Relaxed structures: R-3m B13C2(01-12) on Pnma CaZrO3(001)

3 cells of B13C2(01-12) on 2 of CaZrO3(001), with [2-1-10] along [100]; the film is strained by +2.9% and +2.1% in the plane and −2.0% along its normal. The learned potential PET-MAD placed the film on the substrate, for up to three pairs of terminations. DFT then relaxed up to 6 Å on each side of the interface, with the rest of the substrate held and the rest of the film rigid, and the same atoms of each slab alone.

The interface (117 B, 18 C, 28 Ca, 84 O and 28 Zr atoms), relaxed in r2SCAN+rVV10:
275
Lattice="5.7655 0 0 0 15.9971 0 0 0 43.2" pbc="T T F"
O 2.029 0.068 6.76
O 2.03 3.935 6.762
O 2.029 8.067 6.76
O 2.03 11.934 6.762
O 5.543 6.001 6.951
O 5.543 13.999 6.951
Ca 3.173 6.002 7.269
Ca 3.173 14 7.269
Ca 3.115 2.001 7.482
O 5.495 2.001 7.549
Ca 3.115 9.999 7.482
O 5.495 9.999 7.549
Zr 0.277 4.067 7.588
Zr 0.278 7.933 7.587
Zr 0.277 12.066 7.588
Zr 0.278 15.931 7.587
O 4.092 4.366 8.69
O 4.093 7.634 8.691
O 4.092 12.365 8.69
O 4.093 15.633 8.691
O 1.03 4.343 9.393
O 1.03 7.654 9.392
O 1.03 12.341 9.393
O 1.03 15.653 9.392
O 2.599 2 9.715
O 2.599 9.998 9.715
Zr 2.924 0.001 10.322
Zr 2.924 3.998 10.322
Ca 5.446 5.999 10.305
Zr 2.924 8 10.322
Zr 2.924 11.996 10.322
Ca 5.446 13.998 10.305
Ca 0.325 2 10.48
Ca 0.325 9.998 10.48
O 3.122 5.999 10.935
O 3.122 13.998 10.935
O 4.588 0.486 11.477
O 4.587 3.514 11.477
O 4.588 8.484 11.477
O 4.587 11.513 11.477
O 1.732 0.454 12.042
O 1.732 3.545 12.042
O 1.732 8.453 12.042
O 1.732 11.544 12.042
O 0.239 5.999 12.541
O 0.239 13.998 12.541
Zr 0 0 13.138
Ca 3.185 2 13.063
Zr 0 3.999 13.138
Zr 0 7.999 13.138
Ca 3.185 9.998 13.063
Zr 0 11.998 13.138
Ca 2.581 5.999 13.213
Ca 2.581 13.998 13.213
O 5.527 2 13.735
O 5.527 9.998 13.735
O 4.034 4.454 14.234
O 4.034 7.544 14.234
O 4.034 12.452 14.234
O 4.034 15.543 14.234
O 1.151 4.454 14.828
O 1.151 7.544 14.828
O 1.151 12.452 14.828
O 1.151 15.543 14.828
O 2.644 2 15.327
O 2.644 9.998 15.327
Ca 5.464 5.999 15.849
Ca 5.464 13.998 15.849
Zr 2.883 0 15.924
Zr 2.883 3.999 15.924
Zr 2.883 7.999 15.924
Zr 2.883 11.998 15.924
Ca 0.302 2 15.999
Ca 0.302 9.998 15.999
O 3.122 5.999 16.521
O 3.122 13.998 16.521
O 4.615 0.454 17.02
O 4.615 3.545 17.02
O 4.615 8.453 17.02
O 4.615 11.544 17.02
O 1.732 0.454 17.613
O 1.732 3.545 17.613
O 1.732 8.453 17.613
O 1.732 11.544 17.613
O 0.239 5.999 18.113
O 0.239 13.998 18.113
Ca 3.185 2 18.635
Ca 3.185 9.998 18.635
Zr 0 0 18.71
Zr 0 3.999 18.71
Zr 0 7.999 18.71
Zr 0 11.998 18.71
Ca 2.581 5.999 18.785
Ca 2.581 13.998 18.785
O 5.527 2 19.307
O 5.527 9.998 19.307
O 4.034 4.454 19.806
O 4.034 7.544 19.806
O 4.034 12.452 19.806
O 4.034 15.543 19.806
O 1.161 4.503 20.378
O 1.196 7.52 20.381
O 1.106 12.397 20.429
O 1.108 15.517 20.398
O 2.614 2.003 20.912
O 2.66 9.99 20.921
Ca 5.481 6.002 21.435
Zr 2.921 11.979 21.41
Zr 2.798 0.008 21.497
Zr 2.824 4.003 21.522
Zr 2.919 7.972 21.454
Ca 5.487 13.966 21.473
Ca 0.176 1.964 21.646
Ca 0.284 10.146 21.655
O 3.062 14.021 21.88
O 3.14 5.988 22.074
O 4.798 8.336 22.503
O 4.537 3.528 22.629
O 4.607 11.748 22.594
O 4.391 0.501 22.761
O 1.461 3.43 23.146
O 1.36 0.488 23.176
O 2.019 8.419 23.245
O 1.925 11.703 23.255
O 0.375 5.973 23.714
O 5.742 14.003 23.816
Ca 3.477 10.108 24.042
Ca 3.27 13.538 24.019
Ca 2.981 1.926 24.057
Zr 0.226 8.064 24.223
Zr 5.648 4.092 24.344
Ca 2.746 6.297 24.322
O 0.006 10.069 24.349
Zr 5.564 15.915 24.463
Zr 0.382 12.06 24.589
O 3.552 4.371 24.857
O 3.421 15.49 25.033
O 4.935 2.054 25.317
O 4.419 7.495 25.296
O 4.411 12.286 25.523
B 3.186 3.975 26.171
B 3.074 14.771 26.245
B 4.104 2.413 26.482
B 3.774 7.85 26.503
B 2.013 7.877 26.469
B 2.847 9.301 26.526
B 2.042 13.143 26.463
B 2.344 2.496 26.609
B 3.797 13.069 26.556
C 0.168 4.629 26.683
C 0.081 15.349 26.748
B 1.577 3.956 27.13
C 0.022 10.007 27.078
B 1.506 14.683 27.2
B 4.559 3.976 27.301
B 1.376 9.306 27.333
B 4.388 9.367 27.293
B 4.473 14.629 27.301
B 0.096 5.819 27.497
B 0.128 0.51 27.59
B 2.923 6.741 27.627
B 0.091 11.342 27.623
B 3.081 1.388 27.661
B 3.034 4.964 27.677
B 2.897 12.147 27.747
B 2.889 10.393 27.829
B 3.005 15.637 27.778
B 1.571 2.417 28.143
B 4.403 7.723 28.141
B 4.551 2.417 28.193
B 1.422 7.702 28.153
B 4.411 13.12 28.23
B 1.471 13.178 28.18
C 0.175 1.651 28.511
C 0.027 6.942 28.465
C 0.075 12.434 28.558
B 2.09 3.979 28.932
B 3.911 3.956 28.943
B 1.977 9.277 29.035
B 3.831 9.284 28.995
B 3.869 14.644 28.998
B 2.035 14.686 28.974
B 3.027 2.398 29.194
B 2.927 7.706 29.164
B 2.935 13.117 29.235
B 0.062 6.213 29.943
B 0.096 0.905 29.963
B 0.062 11.565 29.967
B 1.004 4.664 30.159
B 4.939 4.661 30.192
B 0.97 10.005 30.204
B 4.909 10.005 30.192
B 1.002 15.343 30.19
B 4.945 15.342 30.196
C 2.961 1.589 30.591
C 2.948 6.92 30.587
C 2.946 12.248 30.611
B 1.547 0.87 30.995
B 4.357 0.863 30.993
B 1.547 6.203 30.995
B 4.357 6.195 30.993
B 1.547 11.535 30.995
B 4.357 11.528 30.993
B 2.958 2.759 31.443
B 0.077 3.663 31.393
B 2.958 8.092 31.443
B 0.077 8.995 31.393
B 2.958 13.424 31.443
B 0.077 14.327 31.393
B 0.06 1.857 31.509
B 0.06 7.19 31.509
B 0.06 12.522 31.509
B 4.357 4.648 31.912
B 1.544 4.661 31.914
B 1.544 9.994 31.914
B 4.357 9.98 31.912
B 1.544 15.326 31.914
B 4.357 15.313 31.912
C 2.95 3.93 32.29
C 2.95 9.262 32.29
C 2.95 14.595 32.29
B 0.985 0.849 32.704
B 4.916 0.843 32.703
B 0.985 6.181 32.704
B 4.916 6.175 32.703
B 0.985 11.514 32.704
B 4.916 11.507 32.703
B 0.068 4.617 32.93
B 0.068 9.949 32.93
B 0.068 15.282 32.93
B 2.948 3.119 33.692
B 2.948 8.451 33.692
B 2.948 13.783 33.692
B 2.042 1.532 33.916
B 3.858 1.53 33.914
B 2.042 6.864 33.916
B 3.858 6.863 33.914
B 2.042 12.197 33.916
B 3.858 12.195 33.914
C 0.067 3.784 34.322
C 0.067 9.116 34.322
C 0.067 14.448 34.322
B 1.449 3.079 34.682
B 4.448 3.081 34.684
B 1.449 8.411 34.682
B 4.448 8.413 34.684
B 1.449 13.744 34.682
B 4.448 13.745 34.684
B 2.949 0.497 35.139
B 2.949 5.829 35.139
B 2.949 11.162 35.139
B 2.948 4.113 35.201
B 2.948 9.445 35.201
B 2.948 14.778 35.201
B 0.065 4.872 35.276
B 0.065 10.204 35.276
B 0.065 15.537 35.276
B 1.441 1.508 35.647
B 1.441 6.841 35.647
B 1.441 12.173 35.647
B 4.457 1.511 35.651
B 4.457 6.843 35.651
B 4.457 12.176 35.651
C 0.066 0.831 35.847
C 0.066 6.164 35.847
C 0.066 11.496 35.847
B 2.145 2.977 36.264
B 3.752 2.979 36.267
B 2.145 8.309 36.264
B 3.752 8.311 36.267
B 2.145 13.642 36.264
B 3.752 13.643 36.267
B 2.949 1.581 36.494
B 2.949 6.913 36.494
B 2.949 12.246 36.494

The strained slab of R-3m B13C2(01-12) alone (117 B and 18 C atoms), relaxed in r2SCAN+rVV10:
135
Lattice="5.7655 0 0 0 15.9971 0 0 0 24" pbc="T T F"
B 2.959 3.909 6.886
B 2.96 9.241 6.886
B 2.96 14.574 6.886
B 2.164 2.53 7.125
B 3.754 2.53 7.125
B 2.165 7.862 7.126
B 3.754 7.862 7.125
B 2.165 13.195 7.126
B 3.754 13.195 7.125
C 0.076 4.657 7.556
C 0.077 9.989 7.556
C 0.077 15.321 7.556
B 1.465 3.999 7.737
B 4.453 3.999 7.736
B 1.466 9.332 7.737
B 4.454 9.332 7.736
B 1.466 14.664 7.737
B 4.454 14.664 7.736
B 0.077 0.613 8.198
B 2.959 1.409 8.211
B 0.077 5.946 8.198
B 2.96 6.742 8.211
B 0.077 11.278 8.198
B 2.96 12.074 8.211
B 2.959 5.011 8.265
B 2.96 10.344 8.265
B 2.96 15.676 8.265
B 1.466 2.417 8.714
B 4.452 2.416 8.713
B 1.466 7.749 8.714
B 4.453 7.749 8.713
B 1.466 13.082 8.714
B 4.453 13.081 8.713
C 0.076 1.732 9.108
C 0.077 7.064 9.108
C 0.077 12.397 9.108
B 2.031 4.01 9.499
B 3.888 4.009 9.498
B 2.032 9.342 9.499
B 3.889 9.341 9.498
B 2.032 14.675 9.499
B 3.889 14.674 9.498
B 2.959 2.411 9.727
B 2.96 7.743 9.727
B 2.96 13.076 9.727
B 0.075 0.917 10.533
B 0.075 6.249 10.533
B 0.075 11.582 10.533
B 1.005 4.69 10.733
B 4.915 4.687 10.732
B 1.005 10.022 10.732
B 4.915 10.019 10.732
B 1.005 15.354 10.732
B 4.915 15.352 10.732
C 2.959 1.617 11.136
C 2.959 6.949 11.136
C 2.959 12.282 11.136
B 1.553 0.893 11.548
B 4.364 0.885 11.546
B 1.553 6.225 11.548
B 4.364 6.218 11.546
B 1.553 11.557 11.548
B 4.364 11.55 11.546
B 0.083 3.685 11.946
B 0.083 9.018 11.946
B 0.083 14.35 11.946
B 2.964 2.782 11.996
B 2.964 8.114 11.996
B 2.964 13.447 11.996
B 0.066 1.88 12.062
B 0.066 7.212 12.062
B 0.066 12.544 12.062
B 1.55 4.684 12.467
B 4.363 4.67 12.465
B 1.55 10.016 12.467
B 4.363 10.003 12.465
B 1.55 15.349 12.467
B 4.363 15.335 12.465
C 2.957 3.953 12.843
C 2.957 9.285 12.843
C 2.957 14.617 12.843
B 0.991 0.871 13.257
B 4.922 0.865 13.257
B 0.991 6.204 13.257
B 4.922 6.197 13.257
B 0.991 11.536 13.257
B 4.922 11.53 13.257
B 0.074 4.639 13.483
B 0.074 9.972 13.483
B 0.074 15.304 13.483
B 2.954 3.141 14.245
B 2.954 8.473 14.245
B 2.954 13.806 14.245
B 2.048 1.554 14.47
B 3.864 1.553 14.468
B 2.048 6.887 14.47
B 3.864 6.885 14.468
B 2.048 12.219 14.47
B 3.864 12.218 14.468
C 0.073 3.806 14.875
C 0.073 9.138 14.875
C 0.073 14.471 14.875
B 1.455 3.101 15.235
B 4.455 3.103 15.238
B 1.455 8.434 15.235
B 4.455 8.435 15.238
B 1.455 13.766 15.235
B 4.455 13.768 15.238
B 2.955 0.519 15.692
B 2.955 5.852 15.692
B 2.955 11.184 15.692
B 2.955 4.135 15.754
B 0.071 4.894 15.829
B 2.955 9.468 15.754
B 0.071 10.227 15.829
B 2.955 14.8 15.754
B 0.071 15.559 15.829
B 1.448 1.531 16.2
B 4.463 1.533 16.204
B 1.448 6.863 16.2
B 4.463 6.866 16.204
B 1.448 12.196 16.2
B 4.463 12.198 16.204
C 0.073 0.854 16.401
C 0.073 6.186 16.401
C 0.073 11.519 16.401
B 2.151 2.999 16.817
B 3.759 3.001 16.82
B 2.151 8.332 16.817
B 3.759 8.334 16.82
B 2.151 13.664 16.817
B 3.759 13.666 16.82
B 2.955 1.604 17.047
B 2.955 6.936 17.047
B 2.955 12.268 17.047

The interface (117 B, 18 C, 28 Ca, 84 O and 28 Zr atoms), relaxed in r2SCAN+rVV10:
275
Lattice="5.7655 0 0 0 15.9971 0 0 0 43.2" pbc="T T F"
O 2.029 0.068 6.726
O 2.03 3.935 6.728
O 2.029 8.067 6.726
O 2.03 11.934 6.728
O 5.543 6.001 6.917
O 5.543 13.999 6.917
Ca 3.173 6.002 7.235
Ca 3.173 14 7.235
Ca 3.115 2.001 7.448
Ca 3.115 9.999 7.448
O 5.495 2.001 7.515
O 5.495 9.999 7.515
Zr 0.277 4.067 7.554
Zr 0.278 7.933 7.553
Zr 0.277 12.066 7.554
Zr 0.278 15.931 7.553
O 4.092 4.366 8.656
O 4.093 7.634 8.657
O 4.092 12.365 8.656
O 4.093 15.633 8.657
O 1.03 4.343 9.359
O 1.03 7.654 9.358
O 1.03 12.341 9.359
O 1.03 15.653 9.358
O 2.599 2 9.681
O 2.599 9.998 9.681
Zr 2.924 0.001 10.288
Zr 2.924 3.998 10.288
Ca 5.446 5.999 10.271
Zr 2.924 8 10.288
Zr 2.924 11.996 10.288
Ca 5.446 13.998 10.271
Ca 0.325 2 10.445
Ca 0.325 9.998 10.445
O 3.122 5.999 10.901
O 3.122 13.998 10.901
O 4.588 0.486 11.443
O 4.587 3.514 11.443
O 4.588 8.484 11.443
O 4.587 11.513 11.443
O 1.732 0.454 12.008
O 1.732 3.545 12.008
O 1.732 8.453 12.008
O 1.732 11.544 12.008
O 0.239 5.999 12.507
O 0.239 13.998 12.507
Ca 3.185 2 13.029
Ca 3.185 9.998 13.029
Zr 0 0 13.104
Zr 0 3.999 13.104
Zr 0 7.999 13.104
Zr 0 11.998 13.104
Ca 2.581 5.999 13.179
Ca 2.581 13.998 13.179
O 5.527 2 13.701
O 5.527 9.998 13.701
O 4.034 4.454 14.2
O 4.034 7.544 14.2
O 4.034 12.452 14.2
O 4.034 15.543 14.2
O 1.151 4.454 14.793
O 1.151 7.544 14.793
O 1.151 12.452 14.793
O 1.151 15.543 14.793
O 2.644 2 15.293
O 2.644 9.998 15.293
Ca 5.464 5.999 15.815
Ca 5.464 13.998 15.815
Zr 2.883 0 15.89
Zr 2.883 3.999 15.89
Zr 2.883 7.999 15.89
Zr 2.883 11.998 15.89
Ca 0.302 2 15.965
Ca 0.302 9.998 15.965
O 3.122 5.999 16.487
O 3.122 13.998 16.487
O 4.615 0.454 16.986
O 4.615 3.545 16.986
O 4.615 8.453 16.986
O 4.615 11.544 16.986
O 1.732 0.454 17.579
O 1.732 3.545 17.579
O 1.732 8.453 17.579
O 1.732 11.544 17.579
O 0.239 5.999 18.078
O 0.239 13.998 18.078
Ca 3.185 2 18.601
Ca 3.185 9.998 18.601
Zr 0 0 18.676
Zr 0 3.999 18.676
Zr 0 7.999 18.676
Zr 0 11.998 18.676
Ca 2.581 5.999 18.751
Ca 2.581 13.998 18.751
O 5.527 2 19.273
O 5.527 9.998 19.273
O 4.034 4.454 19.772
O 4.034 7.544 19.772
O 4.034 12.452 19.772
O 4.034 15.543 19.772
O 1.176 4.498 20.325
O 1.156 15.507 20.317
O 1.157 7.537 20.392
O 1.112 12.374 20.402
O 2.615 2.01 20.826
O 2.649 9.984 20.928
Ca 5.441 14.033 21.319
Ca 5.473 5.908 21.383
Zr 2.92 11.993 21.404
Zr 2.832 0.041 21.471
Ca 0.238 2.023 21.53
Zr 2.855 3.976 21.504
Zr 2.884 7.953 21.453
Ca 0.268 10.131 21.581
O 3.073 14.016 21.872
O 3.16 5.99 22.085
O 4.538 0.554 22.533
O 4.566 3.494 22.561
O 4.681 8.45 22.569
O 4.623 11.694 22.641
O 1.432 0.548 23.048
O 1.493 3.443 23.043
O 1.9 11.727 23.218
O 1.953 8.311 23.29
O 5.633 14.042 23.58
O 0.293 5.936 23.663
Ca 3.162 13.588 24.049
Ca 2.986 1.996 24.144
Ca 3.388 10.111 24.108
Zr 0.072 7.927 24.165
Zr 5.713 3.989 24.338
Zr 5.638 15.988 24.251
Ca 2.729 6.306 24.366
O 0.043 10.068 24.431
Zr 0.269 12.194 24.404
O 3.478 15.661 24.613
O 3.599 4.135 24.841
O 5.038 1.837 25.269
O 4.463 7.424 25.5
O 4.344 12.434 25.469
B 0.785 9.858 25.698
B 2.892 15.556 25.848
B 2.956 4.502 26.006
B 1.271 15.068 26.226
B 1.435 2.914 26.311
B 1.234 4.465 26.29
B 1.48 8.486 26.324
B 1.491 13.494 26.326
B 2.309 9.988 26.422
B 4.867 1.4 26.728
B 4.663 6.801 26.82
B 4.618 12.002 26.829
B 5.612 5.25 27.07
B 3.846 5.259 27.135
B 3.774 10.461 27.139
B 5.566 10.474 27.108
B 5.682 15.839 27.066
B 3.914 15.878 27.102
C 1.938 2.027 27.396
C 1.779 7.407 27.386
C 1.865 12.647 27.509
B 0.483 1.376 27.84
B 3.351 1.395 27.82
B 0.39 6.733 27.843
B 0.373 12.017 27.844
B 1.791 3.525 27.87
B 3.235 6.755 27.899
B 2 8.828 27.925
B 3.246 12.001 27.934
B 1.784 14.099 27.936
B 4.777 2.42 28.287
B 4.73 4.2 28.279
B 4.709 9.484 28.329
B 4.723 13.046 28.333
B 4.748 14.83 28.278
B 4.701 7.738 28.359
B 0.428 5.209 28.793
B 3.239 5.207 28.798
B 0.437 10.482 28.775
B 0.477 15.848 28.787
B 3.302 15.857 28.764
B 3.268 10.506 28.864
C 1.829 4.42 29.095
C 1.86 9.744 29.121
C 1.879 15.086 29.079
B 3.843 1.407 29.543
B 5.68 1.409 29.545
B 3.804 6.73 29.586
B 5.643 6.741 29.567
B 3.832 12.049 29.599
B 5.657 12.052 29.571
B 4.713 5.158 29.798
B 4.751 10.482 29.815
B 4.753 15.821 29.786
B 1.86 3.658 30.53
B 1.86 8.99 30.53
B 1.86 14.323 30.53
B 0.953 2.095 30.777
B 2.762 2.074 30.774
B 0.953 7.428 30.777
B 2.762 7.406 30.774
B 2.762 12.739 30.774
B 0.953 12.76 30.777
C 4.74 4.313 31.182
C 4.74 9.645 31.182
C 4.74 14.977 31.182
B 0.379 3.594 31.564
B 3.334 3.601 31.566
B 0.379 8.926 31.564
B 3.334 8.934 31.566
B 0.379 14.259 31.564
B 3.334 14.266 31.566
B 4.745 0.158 32.014
B 1.864 1.061 31.964
B 4.745 5.49 32.014
B 1.864 6.394 31.964
B 4.745 10.823 32.014
B 1.864 11.726 31.964
B 1.847 4.588 32.08
B 1.847 9.921 32.08
B 1.847 15.253 32.08
B 0.393 2.064 32.478
B 3.324 2.065 32.477
B 0.393 7.396 32.478
B 3.324 7.397 32.477
B 0.393 12.729 32.478
B 3.324 12.73 32.477
C 4.741 1.358 32.825
C 4.741 6.69 32.825
C 4.741 12.023 32.825
B 0.961 3.574 33.271
B 2.754 3.578 33.267
B 0.961 8.907 33.271
B 2.754 8.91 33.267
B 0.961 14.239 33.271
B 2.754 14.243 33.267
B 1.858 2.022 33.538
B 1.858 7.354 33.538
B 1.858 12.686 33.538
B 4.739 0.459 34.174
B 4.739 5.791 34.174
B 4.739 11.123 34.174
B 3.851 4.286 34.422
B 5.626 4.284 34.421
B 3.851 9.619 34.422
B 5.626 9.616 34.421
B 5.626 14.948 34.421
B 3.851 14.951 34.422
C 1.857 1.163 34.976
C 1.857 6.496 34.976
C 1.857 11.828 34.976
B 0.414 0.482 35.242
B 3.299 0.482 35.24
B 0.414 5.814 35.242
B 3.299 5.815 35.24
B 0.414 11.146 35.242
B 3.299 11.147 35.24
B 4.739 1.502 35.555
B 4.74 3.223 35.611
B 4.739 6.835 35.555
B 4.74 8.555 35.611
B 4.739 12.167 35.555
B 4.74 13.887 35.611
B 1.857 2.283 35.916
B 1.857 7.615 35.916
B 1.857 12.948 35.916
B 3.223 4.146 36.012
B 0.497 4.151 36.006
B 0.497 9.483 36.006
B 3.223 9.479 36.012
B 0.497 14.816 36.006
B 3.223 14.811 36.012
C 1.859 3.646 36.42
C 1.859 8.978 36.42
C 1.859 14.31 36.42

The strained slab of R-3m B13C2(01-12) alone (117 B and 18 C atoms), relaxed in r2SCAN+rVV10:
135
Lattice="5.7655 0 0 0 15.9971 0 0 0 24" pbc="T T F"
B 2.662 4.465 6.82
B 2.667 9.801 6.811
B 2.674 15.137 6.801
B 2.266 2.956 6.998
B 1.18 4.888 6.972
B 2.258 8.3 6.999
B 1.183 10.213 6.973
B 2.251 13.644 6.998
B 1.188 15.539 6.975
B 4.72 1.402 7.787
B 3.825 5.28 7.784
B 5.602 5.293 7.791
B 4.714 6.737 7.788
B 3.826 10.612 7.782
B 5.605 10.623 7.791
B 4.717 12.069 7.786
B 3.829 15.942 7.782
B 5.609 15.952 7.793
C 1.83 2.152 8.14
C 1.825 7.488 8.14
C 1.827 12.822 8.138
B 0.454 1.5 8.618
B 3.246 1.491 8.614
B 1.901 3.686 8.562
B 0.45 6.834 8.617
B 3.242 6.826 8.615
B 1.893 9.011 8.573
B 0.452 12.166 8.615
B 3.243 12.158 8.612
B 1.888 14.336 8.582
B 4.743 4.295 9.029
B 4.742 9.628 9.028
B 4.742 14.959 9.028
B 4.732 2.533 9.085
B 4.731 7.868 9.085
B 4.732 13.198 9.084
B 0.448 5.3 9.545
B 3.259 5.292 9.526
B 0.448 10.633 9.544
B 3.259 10.624 9.525
B 0.448 15.964 9.546
B 3.26 15.954 9.525
C 1.853 4.53 9.825
C 1.852 9.864 9.827
C 1.853 15.196 9.828
B 3.808 1.508 10.315
B 5.664 1.513 10.321
B 3.807 6.843 10.315
B 5.663 6.846 10.319
B 3.807 12.174 10.314
B 5.664 12.178 10.319
B 4.736 5.284 10.526
B 4.735 10.616 10.525
B 4.736 15.947 10.526
B 1.852 3.784 11.265
B 1.852 9.116 11.265
B 1.852 14.448 11.265
B 0.945 2.221 11.512
B 2.754 2.2 11.51
B 2.754 7.532 11.51
B 0.945 7.553 11.512
B 0.945 12.886 11.512
B 2.754 12.864 11.51
C 4.732 4.438 11.917
C 4.732 9.771 11.917
C 4.732 15.103 11.917
B 0.371 3.72 12.299
B 3.326 3.727 12.302
B 0.371 9.052 12.299
B 3.326 9.059 12.302
B 0.371 14.385 12.299
B 3.326 14.392 12.302
B 4.737 0.284 12.749
B 1.856 1.187 12.699
B 4.737 5.616 12.749
B 1.856 6.52 12.699
B 4.737 10.949 12.749
B 1.856 11.852 12.699
B 1.839 4.714 12.816
B 1.839 10.047 12.816
B 1.839 15.379 12.816
B 0.385 2.19 13.213
B 3.316 2.191 13.212
B 0.385 7.522 13.213
B 3.316 7.523 13.212
B 0.385 12.855 13.213
B 3.316 12.856 13.212
C 4.733 1.484 13.56
C 4.733 6.816 13.56
C 4.733 12.148 13.56
B 0.953 3.7 14.006
B 2.746 3.704 14.002
B 0.953 9.033 14.006
B 2.746 9.036 14.002
B 0.953 14.365 14.006
B 2.746 14.368 14.002
B 1.85 2.147 14.273
B 1.85 7.48 14.273
B 1.85 12.812 14.273
B 4.73 0.584 14.909
B 4.73 5.917 14.909
B 4.73 11.249 14.909
B 3.843 4.412 15.158
B 5.618 4.41 15.156
B 3.843 9.744 15.158
B 5.618 9.742 15.156
B 3.843 15.077 15.158
B 5.618 15.074 15.156
C 1.849 1.289 15.711
C 1.849 6.622 15.711
C 1.849 11.954 15.711
B 0.406 0.607 15.977
B 3.29 0.608 15.976
B 0.406 5.94 15.977
B 3.29 5.94 15.976
B 0.406 11.272 15.977
B 3.29 11.273 15.976
B 4.731 1.628 16.29
B 4.732 3.348 16.346
B 4.731 6.96 16.29
B 4.732 8.681 16.346
B 4.731 12.293 16.29
B 4.732 14.013 16.346
B 1.848 2.409 16.652
B 0.489 4.277 16.741
B 3.215 4.272 16.747
B 1.848 7.741 16.652
B 0.489 9.609 16.741
B 3.215 9.604 16.747
B 1.848 13.074 16.652
B 0.489 14.942 16.741
B 3.215 14.937 16.747
C 1.85 3.771 17.155
C 1.85 9.104 17.155
C 1.85 14.436 17.155
